Relaxed surfaces of AlGaZnGeN4 (P21)

Miller indices refer to the conventional cell with roughly a = 5.5 Å, b = 5.1 Å, c = 6.4 Å, beta = 90.2°. A slab's termination, or an adsorbate's site, needn't be the most stable one. Unless it was free, the lattice is the bulk crystal's, which may come from another functional.

A (001) slab (4 Al, 4 Ga, 4 Ge, 16 N and 4 Zn atoms), relaxed in r2SCAN:
32
Lattice="5.1283 0 0 0 5.4542 0 0 0 25.1377" pbc="T T F"
N 0.639 0.332 7.014
N 3.127 2.343 7.015
Zn 5.028 2.096 7.094
Ga 2.413 0.631 7.199
Ge 2.598 3.19 8.533
Al 0.04 4.997 8.536
N 3.246 4.955 8.633
N 0.709 3.227 8.682
N 3.267 2.234 10.041
N 0.672 0.503 10.124
Al 2.592 0.456 10.198
Ge 0.032 2.277 10.174
N 0.558 3.153 11.669
N 3.203 5.122 11.732
Zn 2.572 3.203 11.78
Ga 5.121 4.987 11.772
N 0.639 0.303 13.405
Ga 2.556 0.438 13.366
Zn 0.008 2.222 13.358
N 3.122 2.272 13.469
Al 0.028 4.969 14.94
Ge 2.596 3.148 14.964
N 3.236 4.922 15.014
N 0.703 3.191 15.097
N 0.682 0.47 16.505
N 3.273 2.198 16.456
Al 2.604 0.428 16.601
Ge 0.033 2.235 16.605
Ga 4.977 4.795 17.939
Zn 2.464 3.329 18.044
N 0.563 3.082 18.123
N 3.203 5.093 18.123

A (100) slab (4 Al, 4 Ga, 4 Ge, 16 N and 4 Zn atoms), relaxed in r2SCAN with the first 16 atoms held:
32
Lattice="5.1283 0 0 0 6.3817 0 0 0 23.1412" pbc="T T F"
Zn 5.121 2.418 9.726
N 3.257 5.715 9.708
N 3.108 2.303 9.774
Ge 0.017 5.596 9.77
N 0.693 0.692 10.717
Ge 2.581 0.81 10.655
Zn 2.556 3.988 10.699
N 0.544 4.104 10.651
N 3.226 0.762 12.424
Al 0.017 0.822 12.491
Ga 5.104 4.004 12.483
N 3.186 4.055 12.617
N 0.622 2.376 13.262
Ga 2.54 2.427 13.396
Al 2.581 5.609 13.389
N 0.662 5.669 13.455
N 3.261 0.751 7.042
N 3.212 4.036 7.177
Al 5.006 0.814 7.268
Ga 5.013 3.977 7.301
N 0.687 2.361 7.736
Ga 2.61 2.358 7.832
Al 2.628 5.626 7.851
N 0.696 5.641 7.965
N 3.275 5.722 15.198
N 3.154 2.357 15.279
Zn 0.012 2.49 15.287
Ge 0.054 5.587 15.31
Ge 2.429 0.837 15.851
Zn 2.398 4.025 15.972
N 0.694 0.769 16.067
N 0.525 4.124 16.187

A (10-2) slab (8 Al, 8 Ga, 8 Ge, 32 N and 8 Zn atoms), relaxed in r2SCAN:
64
Lattice="5.1283 0 0 0 12.6129 0 0 0 23.3467" pbc="T T F"
N 0.63 5.616 6.928
N 0.7 2.246 7.04
N 0.544 8.768 7.077
Ge 2.399 2.377 7.336
Ga 2.383 5.526 7.31
Zn 2.429 8.638 7.303
N 0.699 11.812 7.288
Al 2.468 11.864 7.43
N 3.18 3.892 7.843
Zn 0.02 3.982 7.768
Ga 5.117 7.114 7.802
N 3.265 0.835 7.907
Al 0.044 0.803 7.961
Ge 0.056 10.242 7.957
N 3.219 7.04 8.092
N 3.282 10.345 8.068
N 0.614 0.898 9.755
N 0.698 10.15 9.781
Ga 2.51 0.816 9.945
N 0.57 4.034 9.865
Zn 2.574 3.959 9.868
N 0.701 7.097 9.922
Al 2.604 7.12 9.856
Ge 2.574 10.253 9.876
Ga 5.121 2.426 10.71
Ge 0.062 5.543 10.727
Al 0.044 8.665 10.746
N 3.251 8.718 10.688
N 3.121 11.781 10.676
Zn 0.004 11.876 10.724
N 3.201 2.326 10.849
N 3.294 5.652 10.832
N 0.73 5.46 12.515
N 0.637 8.786 12.498
Al 2.608 2.447 12.6
Ge 2.626 5.569 12.619
Ga 2.557 8.686 12.637
Zn 2.568 11.849 12.623
N 0.687 2.394 12.659
N 0.557 11.944 12.67
N 3.265 4.015 13.425
Ga 5.074 10.296 13.402
Ge 0.01 0.859 13.471
Al 0.04 3.992 13.491
N 3.134 7.078 13.482
Zn 0.01 7.153 13.479
N 3.262 0.962 13.566
N 3.178 10.214 13.592
N 0.718 0.767 15.278
N 0.655 4.072 15.255
Ge 2.62 0.87 15.39
N 0.7 10.278 15.44
Al 2.608 10.309 15.386
Ga 2.553 3.998 15.544
N 0.616 7.22 15.503
Zn 2.584 7.13 15.579
Al 5.032 11.861 15.917
Zn 4.993 2.474 16.043
Ga 4.947 5.586 16.037
Ge 4.963 8.735 16.011
N 3.263 11.913 16.058
N 3.108 2.344 16.27
N 3.264 8.867 16.307
N 3.194 5.496 16.418

A (10-1) slab (6 Al, 6 Ga, 6 Ge, 24 N and 6 Zn atoms), relaxed in r2SCAN with the first 16 atoms held:
48
Lattice="5.1283 0 0 0 8.376 0 0 0 25.7046" pbc="T T F"
Al 2.581 3.946 11.126
N 0.662 3.948 11.215
N 3.226 5.739 11.393
Al 0.017 5.741 11.482
Zn 2.556 0.934 12.184
N 0.544 1.053 12.223
Ge 0.017 2.759 12.526
N 3.257 2.89 12.556
N 0.622 6.418 13.08
Ga 2.54 6.369 13.215
Ga 5.104 8.16 13.548
N 3.186 8.112 13.683
N 0.693 3.264 14.207
Ge 2.581 3.394 14.237
N 3.108 5.101 14.54
Zn 5.121 5.22 14.579
N 0.698 7.536 7.146
N 3.257 0.913 7.298
Al 2.478 7.696 7.273
Al 5.009 0.742 7.556
N 0.537 4.568 7.989
Zn 2.434 4.552 8.225
Ge 0.04 6.259 8.303
N 3.262 6.395 8.368
N 0.636 1.619 8.944
Ga 2.552 1.563 8.997
Ga 5.105 3.358 9.335
N 3.193 3.296 9.511
N 0.683 6.791 10.051
Ge 2.569 6.94 10.106
N 3.103 0.272 10.379
Zn 5.124 0.372 10.436
Al 2.572 0.434 15.257
N 0.653 0.402 15.356
Al 0.01 2.189 15.619
N 3.223 2.203 15.55
Zn 2.542 5.769 16.389
N 0.552 5.911 16.381
Ge 0.013 7.604 16.71
N 3.253 7.74 16.717
N 0.616 2.873 17.26
Ga 2.515 2.94 17.523
Ga 4.93 4.575 17.466
N 3.165 4.637 17.859
Ge 2.434 0.11 18.204
N 0.688 8.213 18.318
Zn 4.976 1.603 18.565
N 3.089 1.615 18.843
